Relaxed point defects in CaIn2As2 (P63/mmc)

Each is one defect in a periodic cell, named by the atoms that it adds and removes. Nearby atoms may have rearranged, and its site needn't be the most stable one. Unless it was free, the lattice is the bulk crystal's, which may come from another functional.

In in place of one As atom (As27Ca14In29, charge +2, atomic moments summing to 1 μB), relaxed in r2SCAN:
70
Lattice="8.3483 7.2298 0 -2.0871 10.8448 0 0 0 17.7829" pbc="T T T"
As 2.131 6.036 1.789
As 6.218 6.005 1.792
As -0.009 9.584 1.8
As 4.112 9.659 1.791
As 2.16 13.253 1.778
As 6.246 13.328 1.793
In -0.001 2.438 2.286
In 0.243 11.929 3.034
In 4.162 4.777 3.06
In -0.003 5.153 3.085
In 5.998 8.316 3.069
In 2.076 8.425 3.062
In 4.227 12.058 3.052
In 6.227 15.73 3.066
In 4.187 12.04 5.842
In 0.011 4.831 5.891
In 4.189 4.801 5.852
In 2.098 8.42 5.852
In 6.255 8.419 5.881
In 0.036 12.027 5.851
In 6.263 15.661 5.857
As 0.009 2.399 7.008
As 2.101 6.019 7.067
As 6.255 6.017 7.07
As 0.006 9.629 7.057
As 4.167 9.637 7.06
As 2.101 13.238 7.062
As 6.252 13.255 7.063
Ca 2.095 3.608 8.889
Ca 0.001 7.222 8.901
Ca 4.171 7.225 8.912
Ca 2.084 10.837 8.907
Ca 6.26 10.839 8.887
Ca 4.17 14.463 8.916
Ca 6.262 18.063 8.891
As -0.003 4.811 10.7
As 4.17 4.818 10.734
As 2.082 8.433 10.738
As 6.265 8.436 10.701
As -0.006 12.049 10.704
As 4.168 12.046 10.728
As 6.263 15.658 10.73
In -0.011 2.41 11.916
In 2.06 6.014 11.928
In 6.253 6.036 11.921
In 4.176 9.634 11.927
In -0.014 9.653 11.926
In 2.065 13.247 11.925
In 6.259 13.242 11.922
In -0.009 2.42 14.71
In 2.055 6.023 14.719
In 6.276 6.059 14.715
In 4.18 9.63 14.723
In -0.002 9.661 14.719
In 6.26 13.226 14.719
In 2.047 13.264 14.718
As 4.184 4.843 15.906
As 2.086 8.439 15.919
As 4.153 12.052 15.917
As 6.27 15.654 15.91
As -0.003 4.787 15.988
As 6.294 8.461 15.984
As -0.033 12.069 15.978
Ca 2.208 3.662 17.725
Ca 0.023 7.214 17.729
Ca 4.178 7.263 17.73
Ca 2.055 10.838 17.738
Ca 6.155 10.912 17.743
Ca 4.178 14.473 17.709
Ca 6.261 17.958 17.734

In in place of one As atom (As27Ca14In29, charge +4), relaxed in r2SCAN:
70
Lattice="8.3483 7.2298 0 -2.0871 10.8448 0 0 0 17.7829" pbc="T T T"
As 2.069 5.943 1.784
As 6.265 6.085 1.798
As -0.03 9.621 1.792
As 4.099 9.626 1.798
As 2.162 13.285 1.779
As 6.249 13.291 1.789
In 0.016 2.457 2.33
In 4.172 4.81 3.068
In 2.023 8.399 3.055
In 0.282 11.948 3.067
In 4.209 12.047 3.06
In 6.225 15.741 3.079
In -0.057 5.266 3.212
In 5.928 8.346 3.157
In 4.185 12.042 5.849
In 4.2 4.811 5.862
In 2.092 8.411 5.85
In 6.283 8.429 5.949
In 0.044 12.03 5.882
In 6.272 15.656 5.869
In 0.013 4.804 5.983
As 4.163 9.634 7.044
As 0.029 2.386 7.055
As 2.108 6.021 7.075
As 6.267 6.018 7.074
As 0.013 9.629 7.054
As 2.106 13.247 7.06
As 6.246 13.253 7.071
Ca 2.11 3.611 8.911
Ca 0.003 7.225 8.906
Ca 4.175 7.226 8.918
Ca -2.077 10.823 8.916
Ca 2.086 10.841 8.909
Ca 6.255 10.841 8.903
Ca 4.174 14.469 8.926
As 0.002 4.815 10.705
As 4.177 4.821 10.739
As 2.086 8.434 10.74
As 6.266 8.438 10.705
As 0.002 12.047 10.717
As 4.169 12.044 10.73
As 6.268 15.653 10.737
In -0.008 2.412 11.902
In 2.064 6.016 11.916
In 6.259 6.038 11.905
In -0.007 9.648 11.911
In 4.177 9.633 11.916
In 2.073 13.25 11.91
In 6.262 13.24 11.907
In -0.015 2.416 14.691
In 2.056 6.024 14.709
In 6.276 6.055 14.693
In 0.004 9.64 14.703
In 4.167 9.628 14.715
In 6.256 13.213 14.702
In 2.056 13.264 14.699
As 4.19 4.843 15.878
As 2.083 8.431 15.909
As -0.026 12.056 15.927
As 4.149 12.054 15.903
As 6.267 15.642 15.875
As -0.007 4.781 15.967
As 6.285 8.454 15.956
Ca 2.22 3.63 17.64
Ca 6.273 17.954 17.647
Ca 0.017 7.205 17.702
Ca 4.168 7.244 17.716
Ca 2.054 10.84 17.716
Ca 6.144 10.893 17.688
Ca 4.185 14.486 17.696

In in place of one As atom (As27Ca14In29, charge -2), relaxed in r2SCAN:
70
Lattice="8.3483 7.2298 0 -2.0871 10.8448 0 0 0 17.7829" pbc="T T T"
Ca 2.141 3.638 0.004
Ca 0.013 7.212 0.042
Ca 4.183 7.258 0.039
Ca 2.056 10.84 0.041
Ca 6.209 10.888 0.03
Ca 4.172 14.463 0.033
Ca 6.252 18.017 0.004
In 0.003 2.409 1.729
As 6.193 5.99 1.835
As 2.143 6.068 1.837
As 0.005 9.573 1.836
As 4.112 9.673 1.832
As 2.139 13.217 1.828
As 6.257 13.328 1.841
In 0.027 4.824 2.991
In 4.162 4.765 3.05
In 6.254 8.446 2.991
In 0.001 12.038 3.001
In 4.223 12.065 3.049
In 6.23 15.709 3.046
In 2.095 8.437 3.067
In 0.013 4.888 5.79
In 6.207 8.409 5.79
In 0.063 12.01 5.797
In 4.174 4.812 5.855
In 2.093 8.437 5.865
In 4.183 12.059 5.854
In 6.258 15.675 5.851
As -0.003 2.412 6.995
As 2.105 6.034 7.111
As 6.247 6.015 7.103
As -0.01 9.619 7.112
As 4.155 9.66 7.11
As 2.095 13.258 7.11
As 6.253 13.27 7.098
Ca 2.064 3.603 8.846
Ca 8.341 7.255 8.844
Ca 6.28 10.839 8.843
Ca 0.001 7.218 8.89
Ca 4.184 7.241 8.888
Ca 2.071 10.848 8.89
Ca 4.173 14.458 8.891
As 0 4.804 10.716
As 4.167 4.817 10.703
As 2.092 8.43 10.714
As 6.273 8.442 10.717
As 4.181 12.037 10.704
As -0.012 12.054 10.717
As 6.266 15.672 10.7
In 2.079 6.019 11.935
In 6.253 6.02 11.924
In -0.007 9.639 11.931
In 4.168 9.638 11.938
In 2.085 13.254 11.921
In 6.25 13.258 11.923
In -0.009 2.408 11.975
In 2.067 6.03 14.73
In 6.253 6.037 14.722
In 0.005 9.643 14.726
In 4.165 9.629 14.733
In 2.079 13.252 14.718
In 6.259 13.254 14.721
In -0.008 2.411 14.785
As 4.181 4.828 15.934
As 0.016 12.04 15.946
As 4.166 12.051 15.935
As 6.266 15.657 15.935
As -0.001 4.835 15.951
As 2.086 8.43 15.955
As 6.25 8.429 15.958

In in place of one As atom (As27Ca14In29, charge +3, atomic moments summing to 0.5 μB), relaxed in r2SCAN:
70
Lattice="8.3483 7.2298 0 -2.0871 10.8448 0 0 0 17.7829" pbc="T T T"
As 2.066 5.953 1.792
As 6.261 6.106 1.797
As -0.032 9.632 1.797
As 4.056 9.637 1.793
As 2.208 13.296 1.774
As 6.25 13.309 1.8
In 0.019 2.46 2.266
In 0.278 12.008 3.032
In 4.182 4.831 3.059
In 2.008 8.418 3.062
In 5.95 8.419 3.114
In 4.215 12.056 3.064
In 6.219 15.767 3.078
In -0.06 5.261 3.209
In 4.202 4.8 5.853
In 2.09 8.407 5.856
In 6.265 8.422 5.915
In 0.053 12.023 5.851
In 4.184 12.032 5.851
In 6.266 15.658 5.868
In 0.009 4.797 5.978
As 0.024 2.372 7.033
As 2.109 6.011 7.07
As 6.261 6.017 7.071
As 0.007 9.628 7.054
As 4.159 9.628 7.057
As 2.106 13.242 7.062
As 6.245 13.253 7.071
Ca 2.105 3.6 8.904
Ca 0.006 7.222 8.907
Ca 4.172 7.22 8.921
Ca -2.081 10.819 8.911
Ca 2.083 10.833 8.912
Ca 6.256 10.83 8.898
Ca 4.167 14.46 8.927
As 0.001 4.806 10.695
As 4.169 4.816 10.738
As 2.085 8.425 10.737
As 6.264 8.432 10.703
As -0.004 12.044 10.71
As 4.169 12.038 10.728
As 6.265 15.647 10.734
In -0.011 2.408 11.91
In 2.056 6.01 11.927
In 6.255 6.032 11.909
In -0.009 9.645 11.914
In 4.174 9.627 11.923
In 2.069 13.243 11.913
In 6.263 13.231 11.914
In -0.013 2.414 14.701
In 2.055 6.014 14.719
In 6.282 6.05 14.698
In 0.014 9.64 14.701
In 4.173 9.622 14.718
In 6.268 13.199 14.709
In 2.062 13.26 14.7
As 4.195 4.84 15.894
As 2.086 8.428 15.923
As -0.022 12.057 15.939
As 4.154 12.05 15.915
As 6.279 15.638 15.882
As -0.003 4.772 15.999
As 6.286 8.451 15.971
Ca 2.236 3.621 17.669
Ca 0.02 7.208 17.713
Ca 4.166 7.245 17.723
Ca 2.052 10.845 17.715
Ca 6.138 10.884 17.714
Ca 4.197 14.491 17.69
Ca 6.278 17.953 17.653

In in place of one As atom (As27Ca14In29, charge +1, atomic moments summing to 1.5 μB), relaxed in r2SCAN:
70
Lattice="8.3483 7.2298 0 -2.0871 10.8448 0 0 0 17.7829" pbc="T T T"
As 2.111 6.026 1.797
As 6.24 6.021 1.803
As -0.014 9.608 1.805
As 4.133 9.65 1.806
As 2.128 13.262 1.794
As 6.256 13.297 1.806
In 0 2.426 2.021
In 4.17 4.804 3.057
In 0.001 5.063 3.119
In 6.065 8.349 3.109
In 2.071 8.426 3.058
In 0.186 11.96 3.09
In 4.206 12.059 3.051
In 6.24 15.708 3.062
In 4.184 12.048 5.848
In 0.01 4.846 5.901
In 4.186 4.811 5.855
In 2.094 8.425 5.857
In 6.241 8.417 5.894
In 0.041 12.024 5.879
In 6.262 15.661 5.859
As 0.004 2.403 7.029
As 2.106 6.027 7.089
As 6.256 6.012 7.088
As -0.001 9.62 7.081
As 4.157 9.647 7.08
As 2.101 13.252 7.083
As 6.248 13.26 7.083
Ca 2.09 3.607 8.887
Ca 0.002 7.22 8.904
Ca 4.177 7.229 8.91
Ca -2.087 10.84 8.889
Ca 2.08 10.84 8.905
Ca 6.263 10.84 8.885
Ca 4.173 14.461 8.913
As 0.001 4.81 10.707
As 4.173 4.817 10.722
As 2.087 8.431 10.727
As 6.267 8.436 10.708
As -0.005 12.048 10.712
As 4.173 12.041 10.718
As 6.265 15.66 10.718
In -0.009 2.408 11.931
In 2.071 6.016 11.926
In 6.256 6.028 11.917
In -0.009 9.642 11.923
In 4.173 9.634 11.927
In 2.076 13.249 11.918
In 6.256 13.247 11.916
In -0.012 2.417 14.723
In 2.066 6.031 14.715
In 6.269 6.046 14.706
In 0 9.647 14.713
In 4.166 9.636 14.719
In 6.255 13.237 14.708
In 2.062 13.265 14.707
As 4.187 4.839 15.912
As 2.085 8.437 15.935
As -0.009 12.055 15.943
As 4.153 12.058 15.92
As 6.266 15.651 15.914
As -0.003 4.814 15.955
As 6.267 8.446 15.955
Ca 2.171 3.646 17.697
Ca 6.181 10.895 17.716
Ca 4.179 14.472 17.74
Ca 6.26 17.996 17.702
Ca 0.014 7.215 17.75
Ca 4.179 7.25 17.753
Ca 2.062 10.844 17.759

In in place of one As atom (As27Ca14In29, charge -1, atomic moments summing to 0.5 μB), relaxed in r2SCAN:
70
Lattice="8.3483 7.2298 0 -2.0871 10.8448 0 0 0 17.7829" pbc="T T T"
Ca 2.148 3.645 0.042
Ca 0.017 7.213 0.008
Ca 4.179 7.264 0.002
Ca 2.05 10.833 0.008
Ca 6.249 18.01 0.045
Ca 6.207 10.89 0.057
As 6.175 5.968 1.815
As 2.161 6.082 1.818
As 0.007 9.551 1.822
As 4.094 9.681 1.807
As 2.163 13.212 1.805
As 6.245 13.351 1.821
In -0.001 2.415 1.984
In 0.025 4.958 2.976
In 6.142 8.377 2.973
In 0.106 11.973 2.985
In 4.239 12.062 3.048
In 6.22 15.723 3.05
In 4.152 4.746 3.053
In 2.099 8.438 3.069
In 0.013 4.875 5.785
In 6.218 8.412 5.783
In 0.058 12.015 5.793
In 4.191 12.052 5.847
In 6.26 15.674 5.849
In 4.179 4.804 5.853
In 2.099 8.435 5.861
As 0 2.41 6.967
As 2.1 6.027 7.088
As 6.248 6.022 7.084
As -0.002 9.627 7.091
As 4.166 9.651 7.091
As 2.099 13.246 7.091
As 6.26 13.268 7.08
Ca -0.004 0.017 8.847
Ca 2.074 3.605 8.847
Ca 6.278 10.84 8.845
Ca 0.002 7.223 8.888
Ca 4.178 7.237 8.888
Ca 2.081 10.843 8.891
Ca 4.174 14.462 8.889
As -0.001 4.808 10.704
As 4.169 4.818 10.714
As 2.088 8.433 10.726
As 6.272 8.441 10.705
As 4.18 12.045 10.714
As -0.008 12.056 10.704
As 6.263 15.67 10.713
In -0.008 2.411 11.95
In 2.072 6.016 11.936
In 6.252 6.031 11.933
In 4.176 9.639 11.937
In -0.012 9.651 11.934
In 2.077 13.252 11.932
In 6.257 13.255 11.933
In 2.059 6.019 14.732
In 6.256 6.043 14.735
In 4.177 9.631 14.736
In -0.007 9.657 14.731
In 6.258 13.248 14.736
In 2.066 13.253 14.733
In -0.009 2.413 14.753
As 4.172 4.828 15.939
As 2.084 8.433 15.935
As 4.166 12.045 15.943
As 6.266 15.664 15.943
As -0.004 4.81 15.977
As 6.272 8.444 15.98
As -0.012 12.056 15.977
Ca 4.17 14.462 17.776

As in place of one Ca atom (As29Ca13In28, charge +1), loosely relaxed in r2SCAN:
70
Lattice="8.3483 7.2298 0 -2.0871 10.8448 0 0 0 17.7829" pbc="T T T"
Ca -0.022 7.246 0.005
Ca 4.136 7.229 0
Ca 2.055 10.845 0
Ca 6.26 10.848 0.006
Ca 4.156 14.451 0.003
As -0.025 2.319 1.735
As 2.06 6.017 1.809
As 6.364 6.094 1.773
As 4.159 9.634 1.804
As -0.028 9.659 1.762
As 2.082 13.248 1.816
As 6.244 13.257 1.811
In -0.029 4.765 3.001
In 4.073 4.764 3.032
In 2.057 8.453 3.015
In -0.035 12.024 3.005
In 4.174 12.042 3.04
In 6.34 15.66 3.046
In 6.256 8.487 3.06
In 0.004 4.796 5.814
In 2.097 8.444 5.814
In 4.196 12.046 5.833
In 0.011 12.054 5.808
In 6.284 15.668 5.841
In 4.235 4.847 5.854
In 6.266 8.441 5.854
As 2.093 6.018 7.006
As 2.092 13.269 7.027
As 0.004 2.411 7.056
As 6.282 6.034 7.069
As 4.167 9.646 7.063
As 0.014 9.65 7.056
As 6.274 13.256 7.05
Ca 2.086 3.616 8.88
Ca 0.02 7.237 8.88
Ca 4.166 7.236 8.88
Ca -2.056 10.858 8.883
Ca 2.091 10.859 8.893
Ca 6.266 10.852 8.884
Ca 4.183 14.449 8.888
As -0.004 4.833 10.739
As 4.173 4.817 10.686
As 6.277 8.433 10.702
As 0.005 12.061 10.726
As 6.277 15.679 10.702
As 2.102 8.45 10.751
As 4.193 12.039 10.773
In -0.011 2.415 11.945
In 2.092 6.025 11.934
In 6.247 6.02 11.893
In 4.215 9.612 11.947
In 2.083 13.272 11.944
In 6.26 13.306 11.941
In -0.009 9.652 11.958
In 0.045 2.402 14.749
In 2.075 6.018 14.729
In 6.204 5.985 14.676
In 2.047 13.256 14.737
In -0.034 9.714 14.76
In 4.096 9.654 14.774
In 6.238 13.241 14.765
As -0.01 4.83 15.96
As 4.17 4.825 15.971
As 6.369 8.336 16.026
As 2.062 8.429 15.961
As 0.008 12.067 15.99
As 4.172 12.053 15.972
As 6.22 15.809 16.037
Ca 2.072 3.599 17.774
As 7.87 7.077 17.757

As in place of one In atom (As29Ca14In27, charge -2), loosely relaxed in r2SCAN:
70
Lattice="8.3483 7.2298 0 -2.0871 10.8448 0 0 0 17.7829" pbc="T T T"
Ca 4.145 7.204 0.014
As -0.005 2.411 1.825
As 2.068 6.017 1.84
As 6.261 6.017 1.821
As -0.006 9.632 1.82
As 4.174 9.639 1.834
As 2.083 13.258 1.819
As 6.256 13.253 1.821
In 6.272 8.426 3.048
In 0.005 12.045 3.045
In -0.009 4.811 3.068
In 4.182 4.817 3.053
In 2.086 8.437 3.056
In 4.173 12.053 3.051
In 6.267 15.658 3.056
In 4.197 4.85 5.848
In 6.291 8.45 5.843
In 0.009 12.079 5.844
In 4.177 12.083 5.843
In 0 4.84 5.865
In 2.1 8.465 5.851
In 6.268 15.689 5.853
As 2.09 6.05 7.049
As 4.207 9.66 7.047
As 0.003 2.428 7.066
As 6.269 6.059 7.079
As -0.004 9.681 7.054
As 2.087 13.283 7.058
As 6.25 13.284 7.064
Ca 4.134 7.228 8.942
Ca 0.005 7.29 8.932
Ca 2.17 10.809 8.879
Ca 4.152 14.483 8.918
Ca 0.011 0.054 8.977
Ca 2.067 3.664 8.957
Ca 6.314 10.909 8.959
As 0.026 4.894 10.607
As 0.183 12.059 10.562
As 4.187 4.858 10.73
As 6.142 8.5 10.685
As 4.196 12.102 10.748
As 6.222 15.685 10.694
As 2.05 8.479 10.771
In 2.029 6.02 11.875
In 4.111 9.688 11.943
In -0.149 9.794 11.945
In 6.362 13.236 11.881
In 2.083 13.312 11.925
In 6.319 6.149 11.95
As 0.012 1.478 12.068
In -0.033 2.303 14.644
In 2.064 5.999 14.685
In 6.23 6.043 14.735
In 4.173 9.621 14.741
In 0.004 9.653 14.73
In 2.057 13.241 14.73
In 6.275 13.248 14.687
As -0.008 4.78 15.935
As 4.183 12.056 15.945
As 6.256 15.661 15.947
As 4.155 4.806 15.965
As 2.089 8.406 15.96
As 6.211 8.41 16.041
As 0.025 12.031 16.024
Ca -0.007 7.209 17.739
Ca 2.072 3.605 17.754
Ca 2.107 10.823 17.772
Ca 6.265 10.838 17.753
Ca 4.169 14.457 17.751
Ca 6.259 18.068 17.756

As in place of one In atom (As29Ca14In27, charge -4), loosely relaxed in r2SCAN:
70
Lattice="8.3483 7.2298 0 -2.0871 10.8448 0 0 0 17.7829" pbc="T T T"
Ca -0.009 7.349 0.047
As -0.004 2.448 1.835
As 2.097 6.069 1.842
As 6.272 6.076 1.804
As -0.01 9.723 1.847
As 4.173 9.689 1.814
As 2.064 13.312 1.826
As 6.241 13.298 1.847
In 2.098 8.486 3.05
In 6.264 8.476 3.046
In 4.155 12.094 3.048
In 0.007 4.859 3.052
In 4.195 4.881 3.059
In 0 12.111 3.086
In 6.259 15.716 3.065
In 4.171 12.033 5.843
In 0 4.791 5.863
In 4.196 4.815 5.867
In 2.099 8.414 5.856
In 6.301 8.402 5.851
In 0.002 12.031 5.891
In 6.263 15.636 5.873
As 4.215 9.611 7.04
As -0.002 2.386 7.092
As 2.073 6 7.069
As 6.267 6.018 7.1
As -0.004 9.615 7.071
As 2.088 13.239 7.071
As 6.247 13.214 7.069
Ca 2.211 10.715 8.868
Ca 4.129 14.398 8.923
Ca 2.071 3.579 9.022
Ca -0.036 7.188 8.993
Ca 4.101 7.188 8.976
Ca -2.076 10.823 9.019
Ca 6.328 10.803 9.058
As 0.401 11.999 10.55
As 0.057 4.784 10.696
As 4.174 4.834 10.748
As 5.99 8.451 10.731
As 6.147 15.508 10.686
As 1.927 8.429 10.79
As 4.238 12.046 10.771
As 0.161 1.069 11.634
In 2.029 5.992 11.938
In 6.289 6.08 11.922
In -0.264 9.703 11.948
In 6.385 13.125 11.945
In 3.991 9.627 11.96
In 2.176 13.293 11.964
In -0.029 2.68 14.088
In 6.251 6.117 14.722
In 0.017 9.692 14.733
In 2.014 6.04 14.771
In 4.156 9.667 14.756
In 2.074 13.283 14.755
In 6.337 13.278 14.765
As 6.299 8.525 15.911
As -0.043 12.129 15.903
As 4.169 4.859 15.976
As 2.095 8.465 16.025
As 4.196 12.103 15.981
As 6.24 15.719 15.972
As 0.002 4.982 16.18
Ca 0.004 0.095 17.66
Ca 2.053 3.651 17.716
Ca 4.207 7.284 17.716
Ca 2.06 10.914 17.705
Ca 6.296 10.882 17.726
Ca 4.172 14.507 17.749

As in place of one In atom (As29Ca14In27, charge -1, atomic moments summing to 0.5 μB), relaxed in r2SCAN:
70
Lattice="8.3483 7.2298 0 -2.0871 10.8448 0 0 0 17.7829" pbc="T T T"
As -0.005 2.424 1.816
As 2.074 6.036 1.824
As 6.259 6.034 1.818
As -0.004 9.648 1.811
As 4.169 9.655 1.817
As 2.08 13.266 1.814
As 6.256 13.264 1.821
In 4.178 4.829 3.043
In 6.265 8.445 3.036
In 0.003 12.057 3.041
In 4.171 12.061 3.049
In 6.269 15.675 3.046
In 0.001 4.828 3.055
In 2.09 8.45 3.051
In 4.186 4.839 5.845
In 6.275 8.459 5.834
In 0.005 12.069 5.842
In 4.173 12.076 5.85
In 6.279 15.686 5.848
In 0.007 4.84 5.854
In 2.106 8.465 5.855
As -0.004 2.425 7.059
As 2.095 6.05 7.054
As 6.269 6.054 7.063
As 0.002 9.671 7.067
As 4.199 9.663 7.075
As 2.075 13.274 7.071
As 6.255 13.279 7.057
Ca 0.007 0.035 8.929
Ca 2.038 3.65 8.934
Ca 0.009 7.243 8.931
Ca 4.179 7.225 8.906
Ca 2.118 10.83 8.901
Ca 6.31 10.906 8.949
Ca 4.163 14.475 8.894
As 0.011 4.842 10.658
As 4.158 4.831 10.689
As 2.137 8.448 10.729
As 0.046 12.068 10.712
As 4.169 12.092 10.727
As 6.238 15.68 10.691
As 6.249 8.495 10.782
In 2.023 6.001 11.882
In 6.247 6.034 11.933
In -0.018 9.64 11.911
In 6.334 13.234 11.878
In 2.082 13.304 11.943
In 4.151 9.702 11.964
As -0.004 1.243 12.235
In -0.025 2.417 14.668
In 2.089 6.038 14.686
In 6.239 6.038 14.725
In -0.009 9.652 14.71
In 2.071 13.271 14.739
In 6.25 13.276 14.682
In 4.16 9.653 14.754
As -0.004 4.822 15.909
As 6.257 15.676 15.941
As 4.159 4.829 15.969
As 2.081 8.433 15.959
As 6.243 8.436 15.975
As 0 12.053 15.957
As 4.18 12.076 15.954
Ca 2.077 3.622 17.757
Ca -0.008 7.233 17.755
Ca 4.16 7.234 17.779
Ca 8.344 7.241 17.755
Ca 2.089 10.851 17.761
Ca 6.26 10.854 17.757
Ca 4.171 14.473 17.766

As in place of one In atom (As29Ca14In27, charge -3, atomic moments summing to 0.5 μB), loosely relaxed in r2SCAN:
70
Lattice="8.3483 7.2298 0 -2.0871 10.8448 0 0 0 17.7829" pbc="T T T"
Ca -0.007 7.34 0.024
As -0.005 2.451 1.834
As 2.089 6.068 1.842
As 6.266 6.072 1.807
As -0.011 9.713 1.84
As 4.168 9.692 1.816
As 2.07 13.309 1.823
As 6.244 13.299 1.838
In 2.095 8.488 3.049
In 6.261 8.477 3.042
In 0.002 4.858 3.054
In 4.193 4.874 3.056
In 0.001 12.107 3.076
In 4.16 12.097 3.05
In 6.258 15.712 3.058
In 6.292 8.409 5.845
In 4.176 12.037 5.847
In 0 4.792 5.861
In 4.201 4.809 5.861
In 2.098 8.423 5.854
In 0.001 12.033 5.88
In 6.271 15.641 5.862
As -0.005 2.384 7.088
As 2.084 6.008 7.058
As 6.274 6.018 7.09
As -0.003 9.622 7.071
As 4.208 9.618 7.054
As 2.085 13.238 7.077
As 6.253 13.229 7.067
Ca 4.139 7.182 8.942
Ca 2.176 10.728 8.884
Ca 4.142 14.408 8.914
Ca 2.067 3.611 8.965
Ca -0.004 7.191 8.979
Ca -2.077 10.809 9.023
Ca 6.314 10.842 9.004
As 0.249 12.001 10.546
As 0.048 4.78 10.678
As 4.167 4.824 10.732
As 6.115 8.432 10.694
As 6.189 15.524 10.68
As 2.033 8.418 10.786
As 4.198 12.049 10.756
As 0.117 1.11 11.832
In 2.024 5.974 11.932
In 6.296 6.035 11.925
In -0.192 9.666 11.929
In 6.37 13.126 11.926
In 2.107 13.277 11.942
In 4.099 9.636 11.958
In -0.063 2.645 14.309
In 6.244 6.118 14.727
In 0.002 9.713 14.726
In 2.052 13.283 14.743
In 6.317 13.291 14.742
In 2.026 6.054 14.753
In 4.176 9.669 14.759
As -0.04 12.123 15.936
As 4.163 4.859 15.96
As 2.088 8.479 15.985
As 6.27 8.501 15.969
As 4.187 12.11 15.957
As 6.245 15.723 15.951
As -0.002 4.964 16.132
Ca 0.001 0.083 17.692
Ca 2.058 3.657 17.732
Ca 4.178 7.277 17.74
Ca 2.07 10.911 17.72
Ca 6.282 10.888 17.74
Ca 4.171 14.511 17.746

As in place of one In atom (As65Ca32In63, charge +2), relaxed in r2SCAN:
160
Lattice="16.6966 0 0 8.3483 14.4597 0 0 0 17.7829" pbc="T T T"
Ca 8.346 0.005 0.025
Ca 2.094 3.62 0.03
Ca 6.269 3.619 0.026
Ca 10.425 3.619 0.026
Ca 14.602 3.62 0.029
Ca 4.181 7.24 0.027
Ca 8.348 7.231 0.019
Ca 12.514 7.239 0.027
Ca 16.695 7.249 0.013
Ca 6.26 10.84 0.026
Ca 10.438 10.84 0.025
Ca 18.785 10.85 0.027
Ca 14.607 10.851 0.026
Ca 8.35 14.454 0.029
Ca 12.53 14.457 0.013
Ca 20.859 14.458 0.013
As 4.174 2.41 1.839
As 12.529 2.411 1.84
As 16.7 2.415 1.842
As 14.62 6.028 1.84
As 18.78 6.029 1.839
As 10.441 13.265 1.84
As 14.608 13.264 1.848
As 22.96 13.267 1.839
As 8.35 2.414 1.854
As 6.264 6.03 1.853
As 10.438 6.029 1.851
As 8.353 9.647 1.852
As 12.527 9.647 1.853
As 16.7 9.643 1.851
As 20.874 9.648 1.854
As 18.791 13.265 1.85
In 2.088 1.209 3.064
In 6.259 1.212 3.069
In 10.437 1.214 3.068
In 14.611 1.21 3.064
In 4.171 4.82 3.062
In 8.349 4.825 3.072
In 12.526 4.821 3.061
In 16.698 4.823 3.063
In 6.264 8.44 3.069
In 10.437 8.438 3.07
In 14.611 8.436 3.065
In 18.786 8.436 3.065
In 8.35 12.061 3.063
In 12.521 12.056 3.068
In 16.696 12.058 3.055
In 20.875 12.059 3.067
In 16.697 12.055 5.848
In 2.088 1.21 5.855
In 6.261 1.213 5.86
In 10.433 1.213 5.86
In 14.609 1.211 5.855
In 4.171 4.821 5.862
In 8.349 4.822 5.863
In 12.525 4.822 5.861
In 16.697 4.824 5.854
In 6.262 8.439 5.86
In 10.438 8.439 5.861
In 14.607 8.439 5.858
In 18.788 8.439 5.858
In 8.348 12.057 5.863
In 12.522 12.053 5.86
In 20.874 12.053 5.859
As 4.172 2.41 7.09
As 8.35 2.412 7.086
As 12.528 2.411 7.088
As 16.698 2.418 7.083
As 6.259 6.028 7.079
As 10.442 6.029 7.081
As 14.618 6.031 7.086
As 18.779 6.032 7.087
As 8.351 9.65 7.078
As 12.529 9.648 7.083
As 20.87 9.649 7.081
As 16.699 9.651 7.072
As 10.441 13.269 7.088
As 14.616 13.26 7.076
As 18.782 13.259 7.075
As 22.955 13.269 7.087
Ca 8.348 0.002 8.91
Ca 2.096 3.623 8.88
Ca 6.265 3.616 8.901
Ca 10.429 3.617 8.902
Ca 14.598 3.622 8.882
Ca 8.346 7.233 8.895
Ca 12.518 7.237 8.899
Ca 20.873 7.237 8.899
Ca 16.693 7.271 8.867
Ca 10.436 10.843 8.898
Ca 14.609 10.844 8.908
Ca 18.781 10.842 8.908
Ca 22.955 10.844 8.898
Ca 12.56 14.436 8.871
Ca 20.831 14.439 8.868
Ca 8.348 14.452 8.878
As 6.23 1.201 10.733
As 10.455 1.2 10.734
As 4.174 4.824 10.726
As 8.343 4.819 10.733
As 12.515 4.821 10.73
As 6.256 8.436 10.731
As 10.43 8.434 10.73
As 14.621 8.413 10.736
As 18.763 8.41 10.735
As 8.346 12.045 10.722
As 16.693 12.047 10.735
As 12.509 12.071 10.734
As 20.877 12.073 10.733
As 1.982 1.269 10.84
As 14.7 1.261 10.846
As 16.695 4.692 10.867
As 16.692 2.407 11.901
In 8.342 2.411 11.953
In 12.5 2.447 11.987
In 4.184 2.451 11.984
In 6.265 6.033 11.96
In 10.424 6.03 11.959
In 14.559 6.026 11.993
In 18.832 6.024 11.993
In 8.345 9.634 11.959
In 12.513 9.641 11.955
In 16.696 9.641 11.968
In 20.871 9.644 11.953
In 10.406 13.226 11.983
In 22.985 13.223 11.985
In 14.609 13.255 11.966
In 18.782 13.255 11.966
In 4.195 2.43 14.769
In 8.345 2.412 14.75
In 12.494 2.428 14.771
In 16.695 2.411 14.771
In 6.262 6.03 14.754
In 10.428 6.028 14.753
In 14.578 6.044 14.776
In 18.811 6.043 14.776
In 8.345 9.637 14.753
In 12.517 9.639 14.752
In 16.694 9.646 14.759
In 20.869 9.641 14.751
In 10.431 13.227 14.767
In 22.96 13.224 14.769
In 14.612 13.254 14.757
In 18.778 13.254 14.757
As 2.071 1.213 15.917
As 14.616 1.212 15.913
As 16.692 4.806 15.912
As 6.259 1.204 15.974
As 10.425 1.204 15.976
As 4.179 4.825 15.991
As 8.343 4.819 15.968
As 12.508 4.826 15.99
As 6.255 8.437 15.97
As 10.431 8.435 15.97
As 14.602 8.445 15.98
As 18.78 8.444 15.98
As 8.346 12.041 15.988
As 12.521 12.048 15.972
As 20.863 12.048 15.974
As 16.693 12.051 15.981
